Relaxed crystal structures

BaSn (Cmcm), relaxed in PBE:
{"group": "Cmcm", "cell": {"a": 5.358, "b": 12.717, "c": 4.725}, "sites": [["Sn", "4c", 0, 0.0733, 0.25], ["Ba", "4c", 0, 0.3652, 0.25]]}

BaPt (Cmcm), relaxed in PBE:
{"group": "Cmcm", "cell": {"a": 4.429, "b": 11.648, "c": 4.668}, "sites": [["Pt", "4c", 0, 0.071, 0.25], ["Ba", "4c", 0, 0.3604, 0.25]]}

SrPt (Cmcm), relaxed in PBE:
{"group": "Cmcm", "cell": {"a": 4.284, "b": 11.134, "c": 4.536}, "sites": [["Pt", "4c", 0, 0.0698, 0.25], ["Sr", "4c", 0, 0.3587, 0.25]]}

LaP (Cmcm), relaxed in PBE:
{"group": "Cmcm", "cell": {"a": 4.002, "b": 11.556, "c": 4.528}, "sites": [["P", "4c", 0, 0.1215, 0.25], ["La", "4c", 0, 0.3753, 0.25]]}

YN (Cmcm), relaxed in PBE:
{"group": "Cmcm", "cell": {"a": 3.362, "b": 11.545, "c": 3.439}, "sites": [["N", "4c", 0, 0.1534, 0.25], ["Y", "4c", 0, 0.3531, 0.25]]}

ScN (Cmcm), relaxed in PBE:
{"group": "Cmcm", "cell": {"a": 3.096, "b": 11.017, "c": 3.147}, "sites": [["N", "4c", 0, 0.1517, 0.25], ["Sc", "4c", 0, 0.3492, 0.25]]}
